Relaxed structures: Pmc21 ScAlN2(110) [wurtzite (10-10)] on F-43m ZnTe(110)

3 cells of ScAlN2(110) on 4 of ZnTe(110), with [1-11] along [1-10]; the film is strained by +3.6% and +0.7% in the plane and −2.7% along its normal. The learned potential PET-MAD placed the film on the substrate, for up to three pairs of terminations. DFT then relaxed up to 6 Å on each side of the interface, with the rest of the substrate held and the rest of the film rigid, and the same atoms of each slab alone.

The strained slab of Pmc21 ScAlN2(110) [wurtzite (10-10)] alone (42 Al, 84 N and 42 Sc atoms), relaxed in r2SCAN+rVV10:
168
Lattice="8.606 0 0 0 12.1707 0 0 0 32" pbc="T T F"
Sc 3.884 0.713 7.144
Sc 1.016 4.769 7.144
Sc 6.752 8.828 7.144
N 8.005 1.331 7.175
N 5.136 5.388 7.175
N 2.267 9.445 7.175
N 2.099 3.13 7.351
N 7.835 7.189 7.351
N 4.967 11.244 7.351
Al 6.904 2.69 7.504
Al 4.035 6.747 7.504
Al 1.166 10.804 7.504
N 2.06 0.165 7.961
Al 1.001 1.746 8.019
N 5.207 2.129 8.033
Sc 3.957 3.904 7.952
N 7.797 4.223 7.96
Al 6.739 5.804 8.019
N 2.337 6.186 8.033
Sc 1.087 7.961 7.952
N 4.928 8.279 7.961
Al 3.869 9.86 8.019
N 8.074 10.244 8.033
Sc 6.824 12.018 7.952
Al 5.436 1.763 9.95
Al 2.567 5.82 9.949
Al 8.304 9.877 9.949
N 6.624 0.305 9.97
N 0.742 2.029 9.973
Sc 8.182 3.843 9.979
N 3.756 4.362 9.97
N 6.479 6.085 9.973
Sc 5.313 7.9 9.979
N 0.887 8.419 9.97
N 3.611 10.143 9.973
Sc 2.444 11.957 9.979
Al 8.229 0.717 10.832
N 3.834 1.152 10.83
Sc 2.538 2.906 10.783
N 6.382 3.172 10.754
Al 5.36 4.774 10.832
N 0.966 5.209 10.83
Sc 8.275 6.963 10.783
N 3.513 7.228 10.754
Al 2.491 8.831 10.832
N 6.703 9.266 10.83
Sc 5.407 11.019 10.783
N 0.645 11.285 10.754
Al 4.032 0.778 12.726
N 7.955 1.022 12.721
Sc 6.747 2.818 12.738
Al 1.163 4.835 12.726
N 5.087 5.079 12.721
Sc 3.878 6.875 12.738
Al 6.9 8.892 12.726
N 2.218 9.135 12.721
Sc 1.01 10.932 12.738
N 2.333 3.344 12.789
N 8.07 7.401 12.789
N 5.202 11.457 12.789
N 2.425 0.136 13.641
Sc 1.13 1.885 13.625
N 4.965 2.179 13.575
Al 3.958 3.775 13.638
N 8.162 4.193 13.641
Sc 6.867 5.941 13.625
N 2.097 6.236 13.575
Al 1.089 7.832 13.638
N 5.293 8.25 13.641
Sc 3.999 9.998 13.625
N 7.834 10.293 13.575
Al 6.827 11.889 13.638
N 6.58 0.049 15.538
Al 8.394 3.862 15.543
N 3.711 4.106 15.538
Al 5.525 7.919 15.543
N 0.843 8.163 15.538
Al 2.656 11.976 15.543
Sc 5.372 1.846 15.555
N 0.957 2.371 15.606
Sc 2.503 5.902 15.555
N 6.695 6.428 15.606
Sc 8.24 9.959 15.555
N 3.826 10.485 15.606
Sc 8.361 0.912 16.442
N 3.59 1.206 16.392
Sc 5.492 4.969 16.442
N 0.721 5.263 16.392
Sc 2.623 9.026 16.442
N 6.459 9.32 16.392
Al 2.583 2.803 16.455
N 6.787 3.221 16.458
Al 8.32 6.86 16.455
N 3.918 7.277 16.458
Al 5.451 10.916 16.455
N 1.049 11.334 16.458
Sc 3.996 0.873 18.372
N 8.188 1.399 18.423
Al 7.018 2.89 18.36
N 2.336 3.133 18.355
Sc 1.127 4.93 18.372
N 5.319 5.455 18.423
Al 4.15 6.947 18.36
N 8.073 7.19 18.355
Sc 6.865 8.987 18.372
N 2.451 9.512 18.423
Al 1.281 11.004 18.36
N 5.205 11.247 18.355
N 2.215 0.234 19.209
N 7.952 4.291 19.209
N 5.083 8.348 19.209
Al 1.207 1.83 19.272
N 5.411 2.248 19.275
Sc 4.117 3.996 19.259
Al 6.945 5.887 19.272
N 2.542 6.305 19.275
Sc 1.248 8.053 19.259
Al 4.076 9.944 19.272
N 8.28 10.362 19.275
Sc 6.985 12.11 19.259
N 6.775 0.413 21.247
Al 5.604 1.909 21.166
N 0.926 2.136 21.169
Sc 8.312 3.943 21.206
N 3.906 4.469 21.247
Al 2.736 5.966 21.166
N 6.663 6.193 21.169
Sc 5.444 8 21.206
N 1.038 8.526 21.247
Al 8.473 10.023 21.166
N 3.795 10.25 21.169
Sc 2.575 12.056 21.206
Al 8.419 0.834 22.049
N 3.997 1.284 22.034
Sc 2.681 2.995 22.015
N 6.527 3.285 22.034
Al 5.55 4.89 22.049
N 1.128 5.341 22.034
Sc 8.418 7.052 22.015
N 3.659 7.342 22.034
Al 2.682 8.947 22.049
N 6.866 9.398 22.034
Sc 5.549 11.109 22.015
N 0.79 11.399 22.034
Al 4.17 0.953 23.991
N 8.157 1.162 23.966
N 2.448 3.485 24.038
Al 1.301 5.01 23.991
N 5.288 5.219 23.966
N 8.186 7.542 24.038
Al 7.039 9.067 23.991
N 2.42 9.276 23.966
N 5.317 11.599 24.038
Sc 6.892 2.941 24.051
Sc 4.024 6.997 24.051
Sc 1.155 11.054 24.051
Al 4.189 3.812 24.497
Al 1.32 7.869 24.497
Al 7.058 11.925 24.497
N 2.506 0.372 24.679
N 8.243 4.429 24.679
N 5.375 8.486 24.679
N 5.102 2.322 24.838
N 2.233 6.379 24.838
N 7.971 10.436 24.838
Sc 1.32 1.952 24.865
Sc 7.058 6.009 24.865
Sc 4.189 10.066 24.865
